Relaxed structures from a DFT study of these cases:
- Cu (Fm-3m)
- pseudomorphic Cu on V(100)

They can include metastable forms and reference structures, such as a clean host or a free molecule. Learned potentials proposed many of the starting structures, and made any amorphous part.

Whole layers (CuV10, net moment 0.5 μB), relaxed in r2SCAN+rVV10 with the first 2 atoms held:
11
Lattice="2.9752 0 0 0 2.9752 0 0 0 35.4" pbc="T T F"
V 0 0 2
V 1.488 1.488 3.488
V 2.975 0 4.962
V 1.487 1.488 6.474
V 2.974 0 7.954
V 1.487 1.488 9.441
V 0.001 0 10.917
V 1.49 1.488 12.442
V 0.005 0 13.913
V 1.496 1.488 15.291
Cu 0.009 0 16.762

Whole layers (CuV10), relaxed in PBEsol with the first 2 atoms held:
11
Lattice="2.9587 0 0 0 2.9587 0 0 0 35.2035" pbc="T T F"
V 0 0 1.989
V 1.479 1.479 3.468
V 0 0 4.905
V 1.48 1.479 6.423
V 0 0 7.893
V 1.479 1.479 9.373
V 2.958 0 10.839
V 1.478 1.479 12.356
V 2.956 0 13.819
V 1.474 1.479 15.192
Cu 2.953 0 16.662

Whole layers (CuV10), relaxed in rev-vdW-DF2 with the first 2 atoms held:
11
Lattice="2.976 0 0 0 2.976 0 0 0 35.4096" pbc="T T F"
V 0 0 2
V 1.488 1.488 3.489
V 0 0 4.935
V 1.488 1.488 6.462
V 2.976 0 7.94
V 1.486 1.488 9.43
V 2.971 0 10.902
V 1.48 1.488 12.427
V 2.966 0 13.903
V 1.475 1.488 15.275
Cu 2.963 0 16.784

Whole layers (CuV10, net moment 0.5 μB), relaxed in RPBE with the first 2 atoms held:
11
Lattice="3.0213 0 0 0 3.0213 0 0 0 35.9483" pbc="T T F"
V 0 0 2.031
V 1.511 1.511 3.542
V 3.021 0 5.018
V 1.509 1.51 6.559
V 3.02 0 8.061
V 1.509 1.51 9.573
V 3.019 0 11.07
V 1.508 1.51 12.615
V 3.017 0 14.115
V 1.506 1.51 15.503
Cu 3.016 0 17.044

Whole layers (Cu2V10, net moment 0.4 μB), relaxed in r2SCAN+rVV10 with the first 2 atoms held:
12
Lattice="2.9752 0 0 0 2.9752 0 0 0 35.4" pbc="T T F"
V 0 0 2
V 1.488 1.488 3.488
V 0.002 0 4.963
V 1.494 1.488 6.474
V 0.01 0 7.956
V 1.5 1.488 9.441
V 0.016 0 10.913
V 1.506 1.488 12.446
V 0.019 0 13.913
V 1.509 1.488 15.294
Cu 0.021 0 16.767
Cu 1.509 1.488 17.976

Whole layers (Cu2V10), relaxed in PBEsol with the first 2 atoms held:
12
Lattice="2.9587 0 0 0 2.9587 0 0 0 35.2035" pbc="T T F"
V 0 0 1.989
V 1.479 1.479 3.468
V 0 0 4.904
V 1.481 1.479 6.422
V 0.003 0 7.894
V 1.485 1.479 9.371
V 0.007 0 10.835
V 1.486 1.479 12.357
V 0.003 0 13.815
V 1.476 1.479 15.191
Cu 2.955 0 16.664
Cu 1.476 1.479 17.886

Whole layers (Cu2V10), relaxed in rev-vdW-DF2 with the first 2 atoms held:
12
Lattice="2.976 0 0 0 2.976 0 0 0 35.4096" pbc="T T F"
V 0 0 2
V 1.488 1.488 3.489
V 0.001 0 4.935
V 1.492 1.488 6.461
V 0.008 0 7.941
V 1.5 1.488 9.428
V 0.014 0 10.899
V 1.502 1.488 12.431
V 0.012 0 13.9
V 1.498 1.488 15.275
Cu 0.01 0 16.777
Cu 1.498 1.488 18.041

Whole layers (Cu2V10, net moment 0.4 μB), relaxed in RPBE with the first 2 atoms held:
12
Lattice="3.0213 0 0 0 3.0213 0 0 0 35.9483" pbc="T T F"
V 0 0 2.031
V 1.511 1.511 3.542
V 3.021 0 5.017
V 1.508 1.511 6.558
V 3.018 0 8.062
V 1.506 1.51 9.571
V 3.016 0 11.065
V 1.504 1.51 12.619
V 3.014 0 14.112
V 1.503 1.51 15.505
Cu 3.014 0 17.03
Cu 1.503 1.511 18.319

Whole layers (Cu3V10, net moment 0.4 μB), relaxed in r2SCAN+rVV10 with the first 2 atoms held:
13
Lattice="2.9752 0 0 0 2.9752 0 0 0 35.4" pbc="T T F"
V 0 0 2
V 1.488 1.488 3.488
V 2.975 0 4.962
V 1.486 1.488 6.474
V 2.973 0 7.958
V 1.484 1.488 9.444
V 2.971 0 10.919
V 1.482 1.488 12.446
V 2.969 0 13.91
V 1.482 1.488 15.297
Cu 2.969 0 16.772
Cu 1.482 1.488 18.094
Cu 2.969 0 19.326

Whole layers (Cu3V10), relaxed in PBEsol with the first 2 atoms held:
13
Lattice="2.9587 0 0 0 2.9587 0 0 0 35.2035" pbc="T T F"
V 0 0 1.989
V 1.479 1.479 3.468
V 0 0 4.904
V 1.48 1.479 6.421
V 0.003 0 7.894
V 1.482 1.479 9.372
V 0.002 0 10.838
V 1.479 1.479 12.355
V 2.956 0 13.812
V 1.474 1.479 15.192
Cu 2.953 0 16.666
Cu 1.473 1.479 17.996
Cu 2.953 0 19.243

Whole layers (Cu3V10), relaxed in rev-vdW-DF2 with the first 2 atoms held:
13
Lattice="2.976 0 0 0 2.976 0 0 0 35.4096" pbc="T T F"
V 0 0 2
V 1.488 1.488 3.489
V 0 0 4.934
V 1.488 1.488 6.46
V 0.001 0 7.941
V 1.49 1.488 9.429
V 2.976 0 10.9
V 1.486 1.488 12.425
V 2.971 0 13.894
V 1.481 1.488 15.277
Cu 2.969 0 16.774
Cu 1.481 1.488 18.133
Cu 2.969 0 19.419

Whole layers (Cu3V10, net moment 0.5 μB), relaxed in RPBE with the first 2 atoms held:
13
Lattice="3.0213 0 0 0 3.0213 0 0 0 35.9483" pbc="T T F"
V 0 0 2.031
V 1.511 1.511 3.542
V 3.02 0 5.018
V 1.505 1.511 6.559
V 3.009 0 8.064
V 1.494 1.511 9.574
V 3 0.001 11.071
V 1.488 1.511 12.618
V 2.997 0.001 14.109
V 1.485 1.511 15.512
Cu 2.995 0.001 17.037
Cu 1.485 1.511 18.427
Cu 2.995 0.001 19.741

Whole layers (CuV10, net moment 2.8 μB), relaxed in r2SCAN+rVV10 with the first 2 atoms held:
11
Lattice="2.9752 0 0 0 2.9752 0 0 0 35.4" pbc="T T F"
V 0 0 2
V 1.488 1.488 3.488
V 0.001 0 4.961
V 1.491 1.488 6.485
V 0.004 0 7.954
V 1.493 1.488 9.424
V 0.006 0 10.953
V 1.495 1.488 12.426
V 0.009 0 13.809
Cu 1.497 1.488 15.259
V 0.01 0 16.765

Whole layers (CuV10, net moment 2.7 μB), relaxed in PBEsol with the first 2 atoms held:
11
Lattice="2.9587 0 0 0 2.9587 0 0 0 35.2035" pbc="T T F"
V 0 0 1.989
V 1.479 1.479 3.468
V 0.001 0 4.902
V 1.483 1.479 6.429
V 0.007 0 7.891
V 1.49 1.479 9.352
V 0.012 0 10.873
V 1.492 1.479 12.327
V 0.013 0 13.714
Cu 1.493 1.479 15.169
V 0.014 0 16.604

Whole layers (CuV10, net moment 2.8 μB), relaxed in rev-vdW-DF2 with the first 2 atoms held:
11
Lattice="2.976 0 0 0 2.976 0 0 0 35.4096" pbc="T T F"
V 0 0 2
V 1.488 1.488 3.489
V 0 0 4.932
V 1.487 1.488 6.467
V 2.972 0 7.938
V 1.482 1.488 9.406
V 2.968 0 10.937
V 1.48 1.488 12.403
V 2.967 0 13.792
Cu 1.479 1.488 15.273
V 2.967 0 16.745

Whole layers (CuV10, net moment 2.6 μB), relaxed in RPBE with the first 2 atoms held:
11
Lattice="3.0213 0 0 0 3.0213 0 0 0 35.9483" pbc="T T F"
V 0 0 2.031
V 1.511 1.511 3.542
V 0.001 0 5.015
V 1.514 1.511 6.564
V 0.006 0 8.058
V 1.52 1.511 9.551
V 0.011 0 11.101
V 1.522 1.511 12.595
V 0.012 0 13.998
Cu 1.523 1.511 15.503
V 0.013 0 17.012
